Relaxed structures from a DFT study of gaseous RhH(CO)2; name: dicarbonylhydridorhodium

They can include metastable forms and fragments. An ion may have rearranged or come apart. Learned potentials proposed many of the starting structures.

The cation of RhH(CO)2 (2 C, 1 H, 2 O and 1 Rh atoms, charge +1, doublet), relaxed in ωB97X-D3(BJ):
6
pbc="F F F"
Rh -0.393 0.16 0.019
H 0.999 -0.406 -0.047
C 0.384 1.713 -0.981
O 0.875 2.547 -1.538
C -0.839 -1.528 1.003
O -1.027 -2.487 1.544

The anion of RhH(CO)2 (2 C, 1 H, 2 O and 1 Rh atoms, charge -1, doublet), relaxed in ωB97X-D3(BJ):
6
pbc="F F F"
Rh -0.169 -0.269 -0.785
H -0.366 0.536 -2.263
C 0.144 1.273 0.142
O 0.349 2.217 0.78
C -0.034 -1.541 0.594
O 0.076 -2.216 1.531
